Relaxed structures: P6/mmm LaGa2(10-12) on P6/mmm YB2(11-20)

3 cells of LaGa2(10-12) on 5 of YB2(11-20), with [4-2-2-3] along [1-10-2]; the film is strained by +0.6% and −1.6% in the plane and +0.5% along its normal. The learned potential PET-MAD placed the film on the substrate, for up to three pairs of terminations. DFT then relaxed up to 6 Å on each side of the interface, with the rest of the substrate held and the rest of the film rigid, and the same atoms of each slab alone.

The interface (70 B, 42 Ga, 21 La and 35 Y atoms), relaxed in r2SCAN+rVV10:
168
Lattice="-7.72 5.7085 0 -3.86 -11.4169 0 0 0 38.4" pbc="T T F"
Y -11.575 -5.708 7.401
Y -7.715 -5.708 7.401
Y -3.855 -5.708 7.401
Y -7.715 0 7.401
Y -3.855 0 7.401
B -5.79 -9.396 7.836
B -5.789 -7.725 7.835
B -9.65 -3.688 7.836
B -5.79 -3.688 7.836
B -1.93 -3.688 7.836
B -9.649 -2.017 7.835
B -5.789 -2.017 7.835
B -1.929 -2.017 7.835
B -5.79 2.02 7.836
B -5.789 3.691 7.835
B -9.652 -6.623 9.196
B -5.792 -6.623 9.196
B -9.65 -4.796 9.192
B -5.79 -4.796 9.192
B -1.93 -4.796 9.192
B -9.652 -0.915 9.196
B -5.792 -0.915 9.196
B -1.932 -0.915 9.196
B -5.79 0.913 9.192
B -1.93 0.913 9.192
Y -3.859 -8.562 9.276
Y -7.72 -2.853 9.276
Y -3.859 -2.853 9.276
Y -7.72 2.855 9.276
Y -3.86 2.855 9.276
Y -3.859 -11.416 10.855
B -5.79 -9.509 10.925
B -5.791 -7.616 10.924
Y -7.719 -5.707 10.855
Y -3.859 -5.707 10.855
B -9.65 -3.8 10.925
B -5.79 -3.8 10.925
B -1.93 -3.8 10.925
B -9.651 -1.908 10.924
B -5.791 -1.908 10.924
B -1.931 -1.908 10.924
Y -7.719 0.001 10.855
Y -3.859 0.001 10.855
B -5.79 1.908 10.925
B -5.791 3.801 10.924
Y -3.86 -8.563 12.539
B -9.65 -6.66 12.539
B -5.79 -6.66 12.539
B -9.65 -4.757 12.539
B -5.79 -4.757 12.539
B -1.93 -4.757 12.539
Y -7.72 -2.854 12.539
Y -3.86 -2.854 12.539
B -9.65 -0.951 12.539
B -5.79 -0.951 12.539
B -1.93 -0.951 12.539
B -5.79 0.951 12.539
B -1.93 0.951 12.539
Y -7.72 2.854 12.539
Y -3.86 2.854 12.539
B -5.812 -1.901 14.148
B -5.785 1.91 14.125
B -5.775 -9.503 14.178
B -5.78 -7.613 14.153
Y -11.567 -5.713 14.206
Y -7.71 -5.715 14.238
Y -3.861 -5.704 14.241
B -9.659 -3.821 14.16
B -5.801 -3.804 14.17
B -1.941 -3.793 14.178
B -9.653 -1.907 14.181
B -1.927 -1.899 14.155
Y -7.742 0.007 14.196
Y -3.852 0 14.167
B -5.773 3.779 14.16
B -5.817 -0.929 15.749
B -5.792 0.967 15.74
Y -7.658 -8.55 15.815
Y -3.851 -8.541 15.834
B -9.672 -4.806 15.81
Y -3.892 -2.84 15.82
B -1.911 -0.936 15.807
B -1.9 0.961 15.847
Y -7.705 2.871 15.784
B -9.635 -6.679 15.887
B -5.774 -6.64 15.9
B -5.795 -4.772 15.88
B -1.917 -4.77 15.903
Y -7.768 -2.846 15.855
B -9.649 -0.914 15.93
B -9.694 -3.815 17.157
B -1.963 -1.962 17.227
B -5.835 -1.923 17.181
B -5.727 1.951 17.185
B -5.691 -7.663 17.31
B -5.856 -3.697 17.251
B -1.909 -3.661 17.295
Y -3.852 0.029 17.345
B -5.76 3.61 17.329
B -5.747 -9.427 17.417
B -9.707 -2.004 17.418
Y -7.634 0.169 17.553
Y -7.658 5.596 17.641
Y -7.689 -5.858 17.821
Y -3.854 -5.546 17.786
Ga -9.165 -3.481 19.063
Ga -5.363 -1.422 19.23
Ga -6.534 -3.601 19.307
Ga -2.701 -1.667 19.27
Ga -1.875 0.795 19.551
La -4.382 -8.106 19.736
Ga -1.731 -3.86 19.814
La -4.717 1.643 19.778
Ga -5.885 4.292 20.15
La -8.203 -0.934 20.3
Ga -10.863 -4.932 20.403
Ga -5.718 -5.463 20.693
Ga -3.291 -5.433 21.196
Ga -7.338 2.221 21.25
Ga -7.353 -7.22 21.285
La -8.439 -4.419 21.93
La -4.711 -2.661 21.889
La -1.083 -0.906 21.94
Ga -6.294 -9.356 22.119
Ga -6.186 0.241 22.38
Ga -10.166 -1.592 22.642
Ga -3.834 -9.35 22.905
Ga -7.705 -1.556 23.259
Ga -3.9 0.391 23.301
La -5.301 -6.425 23.712
La -5.342 3.149 23.668
La -9.17 1.231 23.764
Ga -10.62 -5.402 24.406
Ga -6.761 -3.499 24.406
Ga -2.9 -1.596 24.406
Ga -8.225 -5.381 25.042
Ga -4.365 -3.478 25.042
Ga -8.225 4.133 25.042
La -9.678 -2.508 25.684
La -5.818 -0.605 25.684
La -1.958 1.298 25.684
Ga -7.276 -7.271 26.312
Ga -3.416 -5.368 26.312
Ga -7.276 2.243 26.312
Ga -4.892 -7.228 26.992
Ga -8.752 0.384 26.992
Ga -4.892 2.287 26.992
La -10.178 -6.275 27.479
La -6.318 -4.372 27.479
La -2.458 -2.469 27.479
Ga -3.913 -9.132 28.225
Ga -7.773 -1.52 28.225
Ga -3.913 0.383 28.225
Ga -9.218 -3.432 28.894
Ga -5.358 -1.529 28.894
Ga -1.498 0.374 28.894
La -6.819 -8.179 29.466
La -2.959 -6.276 29.466
La -6.819 1.335 29.466
Ga -8.246 -5.342 30.282
Ga -4.386 -3.44 30.282
Ga -0.526 -1.537 30.282
Ga -5.736 -5.547 30.485
Ga -1.875 -3.645 30.485
Ga -5.735 3.967 30.485
La -11.096 -4.475 31.072
La -7.236 -2.572 31.072
La -3.376 -0.67 31.072

The strained slab of P6/mmm LaGa2(10-12) alone (42 Ga and 21 La atoms), relaxed in r2SCAN+rVV10:
63
Lattice="-7.72 5.7085 0 -3.86 -11.4169 0 0 0 25.6" pbc="T T F"
Ga -9.258 -3.267 6.773
Ga -5.398 -1.364 6.774
Ga -1.538 0.539 6.774
Ga -10.661 -5.281 7.292
Ga -6.801 -3.378 7.291
Ga -2.941 -1.475 7.292
La -4.334 -8.196 7.482
La -8.194 -0.585 7.482
La -4.335 1.318 7.482
Ga -5.766 -5.407 8.337
Ga -1.906 -3.504 8.337
Ga -5.766 4.107 8.338
Ga -7.207 -7.334 9
Ga -3.346 -5.431 9
Ga -7.207 2.18 9
La -8.59 -4.584 9.574
La -4.731 -2.682 9.575
La -0.871 -0.779 9.575
Ga -6.17 -9.365 9.942
Ga -10.03 -1.753 9.942
Ga -6.17 0.149 9.942
Ga -3.85 -9.193 10.875
Ga -7.71 -1.581 10.876
Ga -3.85 0.322 10.875
La -5.256 -6.424 11.388
La -9.116 1.187 11.389
La -5.256 3.09 11.389
Ga -10.581 -5.428 12.054
Ga -6.721 -3.526 12.054
Ga -2.861 -1.623 12.054
Ga -8.185 -5.407 12.691
Ga -4.325 -3.504 12.691
Ga -8.185 4.107 12.691
La -9.639 -2.534 13.333
La -5.779 -0.631 13.333
La -1.919 1.271 13.333
Ga -7.237 -7.297 13.96
Ga -3.377 -5.395 13.96
Ga -7.237 2.217 13.96
Ga -4.852 -7.254 14.64
Ga -8.712 0.357 14.64
Ga -4.852 2.26 14.64
La -10.139 -6.301 15.128
La -6.279 -4.398 15.128
La -2.419 -2.495 15.128
Ga -3.874 -9.158 15.874
Ga -7.734 -1.547 15.874
Ga -3.874 0.356 15.874
Ga -9.179 -3.458 16.542
Ga -5.319 -1.555 16.542
Ga -1.459 0.347 16.542
La -6.779 -8.205 17.114
La -2.919 -6.302 17.114
La -6.779 1.309 17.114
Ga -8.207 -5.369 17.93
Ga -4.347 -3.466 17.93
Ga -8.207 4.145 17.93
Ga -5.696 -5.574 18.133
Ga -1.836 -3.671 18.133
Ga -5.696 3.94 18.133
La -11.057 -4.502 18.72
La -7.197 -2.599 18.72
La -3.337 -0.696 18.72

The interface (70 B, 42 Ga, 21 La and 35 Y atoms), relaxed in r2SCAN+rVV10:
168
Lattice="-7.72 5.7085 0 -3.86 -11.4169 0 0 0 38.4" pbc="T T F"
Y -11.575 -5.708 7.262
Y -7.715 -5.708 7.262
Y -3.855 -5.708 7.262
Y -7.715 0 7.262
Y -3.855 0 7.262
B -5.79 -9.396 7.697
B -5.789 -7.725 7.696
B -9.65 -3.688 7.697
B -5.79 -3.688 7.697
B -1.93 -3.688 7.697
B -9.649 -2.017 7.696
B -5.789 -2.017 7.696
B -1.929 -2.017 7.696
B -5.79 2.02 7.697
B -5.789 3.691 7.696
Y -3.859 -8.562 9.137
B -9.652 -6.623 9.057
B -5.792 -6.623 9.057
B -9.65 -4.796 9.053
B -5.79 -4.796 9.053
B -1.93 -4.796 9.053
Y -7.72 -2.853 9.137
Y -3.859 -2.853 9.137
B -9.652 -0.915 9.057
B -5.792 -0.915 9.057
B -1.932 -0.915 9.057
B -5.79 0.913 9.053
B -1.93 0.913 9.053
Y -7.72 2.855 9.137
Y -3.86 2.855 9.137
Y -3.859 -11.416 10.716
Y -7.719 -5.707 10.716
Y -3.859 -5.707 10.716
Y -7.719 0.001 10.716
Y -3.859 0.001 10.716
B -5.79 -9.509 10.785
B -5.791 -7.616 10.784
B -9.65 -3.8 10.785
B -5.79 -3.8 10.785
B -1.93 -3.8 10.785
B -9.651 -1.908 10.784
B -5.791 -1.908 10.784
B -1.931 -1.908 10.784
B -5.79 1.908 10.785
B -5.791 3.801 10.784
Y -3.86 -8.563 12.4
B -9.65 -6.66 12.4
B -5.79 -6.66 12.4
B -9.65 -4.757 12.4
B -5.79 -4.757 12.4
B -1.93 -4.757 12.4
Y -7.72 -2.854 12.4
Y -3.86 -2.854 12.4
B -9.65 -0.951 12.4
B -5.79 -0.951 12.4
B -1.93 -0.951 12.4
B -5.79 0.951 12.4
B -1.93 0.951 12.4
Y -7.72 2.854 12.4
Y -3.86 2.854 12.4
B -5.787 -9.523 14.02
B -5.786 -7.61 14.021
B -9.659 -3.801 14.031
B -5.799 -3.797 14.037
B -1.93 -3.798 14.02
B -9.654 -1.891 14.019
B -5.797 -1.907 14.025
B -1.929 -1.921 14.028
B -5.789 1.886 13.996
B -5.78 3.804 14.028
Y -11.566 -5.707 14.079
Y -7.728 -5.702 14.092
Y -3.873 -5.703 14.081
Y -7.717 0 14.062
Y -3.853 -0.011 14.057
Y -7.689 -8.577 15.641
B -5.786 0.932 15.646
Y -7.668 2.863 15.646
Y -3.848 -8.566 15.669
B -5.794 -6.642 15.732
B -1.911 -4.76 15.67
Y -3.916 -2.859 15.674
Y -7.762 -2.836 15.669
B -5.791 -0.957 15.683
B -9.645 -0.914 15.696
B -1.935 -0.939 15.71
B -1.933 0.929 15.7
B -9.65 -6.665 15.753
B -9.663 -4.769 15.758
B -5.796 -4.776 15.767
B -5.695 1.929 17.037
B -5.784 -7.73 17.109
B -1.898 -3.707 17.052
B -1.93 -2.03 17.085
B -5.792 -9.459 17.176
B -5.909 -3.701 17.225
B -9.661 -3.645 17.215
B -5.893 -1.959 17.159
B -9.662 -1.935 17.157
B -5.704 3.66 17.218
Y -7.762 -5.752 17.533
Y -3.759 -5.595 17.469
Y -3.838 -0.146 17.451
Y -7.717 5.697 17.477
Y -7.651 0.236 17.559
Ga -1.977 -3.131 19.126
La -4.143 -8.295 19.239
La -7.655 -2.332 19.176
La -4.245 2.102 19.218
Ga -9.806 -6.849 19.534
Ga -5.863 -4.907 19.639
Ga -3.463 -5.041 20.435
Ga -7.379 2.624 20.387
Ga -7.263 -6.776 20.579
La -4.733 -2.241 20.884
La -1.099 -0.405 20.993
La -8.88 -4.283 21.101
Ga -6.36 0.49 21.147
Ga -2.389 -7.024 21.553
Ga -6.289 -8.867 21.668
Ga -4.008 0.677 22.208
Ga -7.765 -1.2 22.334
Ga -3.937 -8.828 22.39
La -1.536 -4.118 22.744
La -5.422 3.48 22.805
La -5.332 -5.986 22.877
Ga -2.998 -1.226 23.443
Ga -6.822 -3.122 23.491
Ga -10.717 -5.048 23.568
Ga -0.581 -1.274 24.035
Ga -8.273 -5.047 24.087
Ga -4.426 -3.119 24.077
La -5.905 -9.734 24.791
La -9.765 -2.123 24.791
La -5.905 -0.22 24.791
Ga -7.359 -6.862 25.432
Ga -3.499 -4.959 25.432
Ga -7.359 2.652 25.432
Ga -4.963 -6.841 26.068
Ga -8.823 0.771 26.068
Ga -4.963 2.673 26.068
La -10.287 -5.838 26.645
La -6.426 -3.935 26.645
La -2.567 -2.032 26.645
Ga -3.997 -8.761 27.343
Ga -7.857 -1.149 27.343
Ga -3.997 0.754 27.343
Ga -9.366 -2.94 28.21
Ga -5.506 -1.037 28.21
Ga -1.646 0.866 28.21
La -6.922 -7.721 28.49
La -3.062 -5.818 28.49
La -6.922 1.793 28.49
Ga -8.306 -5.005 29.084
Ga -4.446 -3.103 29.084
Ga -0.586 -1.2 29.084
Ga -9.736 -6.946 29.679
Ga -5.877 -5.043 29.679
Ga -2.017 -3.14 29.679
La -3.46 -9.842 30.535
La -7.32 -2.231 30.535
La -3.46 -0.328 30.535
Ga -4.83 -7.095 30.703
Ga -8.69 0.517 30.703
Ga -4.83 2.419 30.703
Ga -6.24 -9.09 31.244
Ga -10.1 -1.478 31.244
Ga -6.24 0.425 31.244

The strained slab of P6/mmm LaGa2(10-12) alone (42 Ga and 21 La atoms), relaxed in r2SCAN+rVV10:
63
Lattice="-7.72 5.7085 0 -3.86 -11.4169 0 0 0 25.6" pbc="T T F"
La -4.384 -7.965 6.756
La -8.244 -0.354 6.756
La -4.384 1.549 6.756
Ga -9.74 -6.881 7.399
Ga -5.88 -4.979 7.399
Ga -2.02 -3.076 7.399
Ga -7.242 -7.067 7.613
Ga -3.382 -5.164 7.612
Ga -7.242 2.447 7.611
La -8.684 -4.201 8.436
La -4.824 -2.298 8.436
La -0.964 -0.396 8.436
Ga -6.281 -8.952 9.016
Ga -2.421 -7.048 9.017
Ga -6.281 0.563 9.017
Ga -3.882 -8.934 9.696
Ga -7.742 -1.323 9.696
Ga -3.882 0.58 9.696
La -5.326 -6.092 10.371
La -1.466 -4.189 10.37
La -5.326 3.422 10.371
Ga -10.636 -5.12 10.929
Ga -6.776 -3.217 10.928
Ga -2.916 -1.314 10.929
Ga -8.257 -5.069 11.584
Ga -4.396 -3.166 11.583
Ga -0.536 -1.263 11.583
La -5.867 -9.787 12.27
La -9.727 -2.175 12.27
La -5.867 -0.273 12.27
Ga -7.321 -6.915 12.91
Ga -3.461 -5.012 12.91
Ga -7.321 2.6 12.91
Ga -4.925 -6.893 13.547
Ga -8.785 0.718 13.547
Ga -4.925 2.621 13.547
La -10.248 -5.89 14.124
La -6.388 -3.987 14.124
La -2.528 -2.085 14.124
Ga -3.959 -8.813 14.822
Ga -7.819 -1.202 14.822
Ga -3.959 0.701 14.822
Ga -9.328 -2.992 15.689
Ga -5.468 -1.089 15.689
Ga -1.608 0.814 15.689
La -6.883 -7.773 15.969
La -3.023 -5.87 15.969
La -6.883 1.741 15.969
Ga -8.268 -5.058 16.563
Ga -4.407 -3.155 16.563
Ga -0.547 -1.252 16.563
Ga -9.698 -6.999 17.158
Ga -5.838 -5.096 17.158
Ga -1.978 -3.193 17.158
La -3.421 -9.895 18.013
La -7.281 -2.283 18.013
La -3.421 -0.381 18.013
Ga -4.791 -7.147 18.182
Ga -8.651 0.464 18.182
Ga -4.791 2.367 18.182
Ga -6.202 -9.142 18.723
Ga -10.062 -1.531 18.723
Ga -6.202 0.372 18.723
